Relaxed surfaces of RuCu2Br5 (Cm)

Miller indices refer to the conventional cell with roughly a = 12.6 Å, b = 3.8 Å, c = 9.2 Å, beta = 121.0°. A slab's termination, or an adsorbate's site, needn't be the most stable one. Unless it was free, the lattice is the bulk crystal's, which may come from another functional.

A (20-1) slab (10 Br, 4 Cu and 2 Ru atoms, net moment 1.8 μB), relaxed in r2SCAN with the first 8 atoms held:
16
Lattice="3.8338 0 0 1.9169 8.1612 0 0 0 25.5244" pbc="T T F"
Br 1.917 4.731 5.807
Cu 3.834 3.802 6.856
Br 3.834 1.525 7.558
Cu 1.917 5.327 8.17
Br 3.834 6.816 8.588
Ru 1.917 1.125 9.216
Br 1.917 3.56 9.84
Br 3.834 0.761 10.825
Cu 1.91 4.389 12.198
Br 3.83 5.828 12.249
Br 1.919 2.543 13.731
Cu 3.828 6.532 14.541
Br 1.918 7.948 14.995
Ru 3.846 2.303 15.416
Br 3.885 4.699 16.044
Br 1.943 1.944 17.023

A (20-1) slab with H added as an adsorbate (20 Br, 8 Cu, 1 H and 4 Ru atoms, net moment 2.6 μB), relaxed in r2SCAN with the first 16 atoms held:
33
Lattice="7.6676 0 0 1.9169 8.1612 0 0 0 25.5244" pbc="T T F"
Br 1.917 4.731 5.807
Br 5.751 4.731 5.807
Cu 3.834 3.802 6.856
Cu 7.668 3.802 6.856
Br 3.834 1.525 7.558
Br 7.668 1.525 7.558
Cu 1.917 5.327 8.17
Cu 5.75 5.327 8.17
Br 3.834 6.816 8.588
Br 7.667 6.816 8.588
Ru 1.917 1.125 9.216
Ru 5.751 1.125 9.216
Br 1.917 3.56 9.84
Br 5.751 3.56 9.84
Br 3.834 0.761 10.825
Br 7.668 0.761 10.825
Cu 1.904 4.331 12.214
Cu 5.759 4.385 12.198
Br 3.817 5.813 12.238
Br 7.679 5.825 12.211
Br 1.918 2.466 13.732
Br 5.75 2.567 13.768
Cu 3.833 6.939 14.292
Cu 7.659 6.709 14.389
Br 1.883 7.988 15.146
Br 5.778 7.957 15.184
Ru 3.823 2.306 15.439
Ru 7.676 2.33 15.437
Br 3.653 4.788 15.972
Br 7.847 4.792 15.989
H 2.055 4.851 16.005
Br 1.913 1.978 17.067
Br 5.752 2.127 17.073

A (20-1) slab with H added as an adsorbate (20 Br, 8 Cu, 1 H and 4 Ru atoms, net moment 2.6 μB), relaxed in r2SCAN with the first 16 atoms held:
33
Lattice="7.6676 0 0 1.9169 8.1612 0 0 0 25.5244" pbc="T T F"
Br 1.917 4.731 5.807
Br 5.751 4.731 5.807
Cu 3.834 3.802 6.856
Cu 7.668 3.802 6.856
Br 3.834 1.525 7.558
Br 7.668 1.525 7.558
Cu 1.917 5.327 8.17
Cu 5.75 5.327 8.17
Br 3.834 6.816 8.588
Br 7.667 6.816 8.588
Ru 1.917 1.125 9.216
Ru 5.751 1.125 9.216
Br 1.917 3.56 9.84
Br 5.751 3.56 9.84
Br 3.834 0.761 10.825
Br 7.668 0.761 10.825
Br 3.839 5.854 12.133
Cu 1.938 4.395 12.22
Cu 5.73 4.386 12.211
Br 7.663 5.8 12.284
Br 1.952 2.569 13.771
Br 5.715 2.577 13.777
Cu 3.858 6.604 14.397
Cu 7.671 6.444 14.601
Br 1.905 7.947 14.802
Br 5.769 7.91 15.05
Ru 7.666 2.238 15.404
Ru 3.833 2.281 15.553
Br 3.818 4.807 15.976
Br 7.661 4.624 16.107
Br 1.836 1.759 17.034
Br 5.827 1.77 17.042
H 3.838 2.932 16.952

A (20-1) slab (20 Br, 8 Cu and 4 Ru atoms, net moment 3.7 μB), relaxed in r2SCAN with the first 16 atoms held:
32
Lattice="7.6676 0 0 1.9169 8.1612 0 0 0 25.5244" pbc="T T F"
Br 1.917 4.731 5.807
Br 5.751 4.731 5.807
Cu 3.834 3.802 6.856
Cu 7.668 3.802 6.856
Br 3.834 1.525 7.558
Br 7.668 1.525 7.558
Cu 1.917 5.327 8.17
Cu 5.75 5.327 8.17
Br 3.834 6.816 8.588
Br 7.667 6.816 8.588
Ru 1.917 1.125 9.216
Ru 5.751 1.125 9.216
Br 1.917 3.56 9.84
Br 5.751 3.56 9.84
Br 3.834 0.761 10.825
Br 7.668 0.761 10.825
Cu 1.926 4.382 12.199
Cu 5.759 4.379 12.197
Br 3.841 5.825 12.245
Br 7.672 5.824 12.252
Br 1.918 2.54 13.74
Br 5.753 2.54 13.74
Cu 3.838 6.52 14.538
Cu 7.678 6.52 14.551
Br 1.919 7.934 15.017
Br 5.751 7.937 15.001
Ru 3.826 2.297 15.426
Ru 7.66 2.295 15.421
Br 3.785 4.69 16.046
Br 7.616 4.687 16.05
Br 1.893 1.938 17.032
Br 5.727 1.937 17.032

A (20-1) slab with CO added as an adsorbate (20 Br, 1 C, 8 Cu, 1 O and 4 Ru atoms, net moment 3.7 μB), relaxed in r2SCAN with the first 16 atoms held:
34
Lattice="7.6676 0 0 1.9169 8.1612 0 0 0 25.5244" pbc="T T F"
Br 1.942 1.893 5.965
Br 5.776 1.893 5.965
Br 3.885 4.657 6.931
Br 7.719 4.657 6.931
Ru 3.844 2.265 7.57
Ru 7.678 2.265 7.57
Br 1.916 7.909 8.012
Br 5.75 7.909 8.012
Cu 3.828 6.482 8.443
Cu 7.661 6.482 8.443
Br 1.917 2.519 9.249
Br 5.751 2.519 9.249
Br 3.834 5.77 10.734
Br 7.668 5.77 10.734
Cu 1.917 4.327 10.825
Cu 5.751 4.327 10.825
Br 3.835 0.647 12.185
Br 7.665 0.661 12.197
Br 1.938 3.501 13.161
Br 5.73 3.518 13.16
Ru 1.906 1.052 13.774
Ru 5.759 1.078 13.775
Br 3.824 6.742 14.414
Br 7.678 6.792 14.45
Cu 1.872 5.285 14.794
Cu 5.797 5.316 14.782
Br 3.829 1.411 15.432
Br 7.67 1.477 15.437
Cu 7.674 3.763 16.126
Br 1.984 4.615 17.125
Br 5.69 4.621 17.106
Cu 3.84 3.041 17.353
C 3.855 2.007 18.839
O 3.87 1.367 19.774

A (20-1) slab (20 Br, 8 Cu and 4 Ru atoms, net moment 3.7 μB), relaxed in r2SCAN with the first 16 atoms held:
32
Lattice="7.6676 0 0 1.9169 8.1612 0 0 0 25.5244" pbc="T T F"
Br 1.942 1.893 5.965
Br 5.776 1.893 5.965
Br 3.885 4.657 6.931
Br 7.719 4.657 6.931
Ru 3.844 2.265 7.57
Ru 7.678 2.265 7.57
Br 1.916 7.909 8.012
Br 5.75 7.909 8.012
Cu 3.828 6.482 8.443
Cu 7.661 6.482 8.443
Br 1.917 2.519 9.249
Br 5.751 2.519 9.249
Br 3.834 5.77 10.734
Br 7.668 5.77 10.734
Cu 1.917 4.327 10.825
Cu 5.751 4.327 10.825
Br 3.835 0.633 12.201
Br 7.671 0.635 12.197
Br 1.919 3.506 13.16
Br 5.753 3.504 13.159
Ru 1.919 1.051 13.778
Ru 5.752 1.051 13.777
Br 3.836 6.758 14.472
Br 7.67 6.756 14.467
Cu 5.753 5.25 14.847
Cu 1.92 5.252 14.848
Br 3.837 1.474 15.436
Br 7.669 1.476 15.433
Cu 3.839 3.746 16.151
Cu 7.67 3.749 16.152
Br 1.921 4.661 17.213
Br 5.754 4.663 17.216
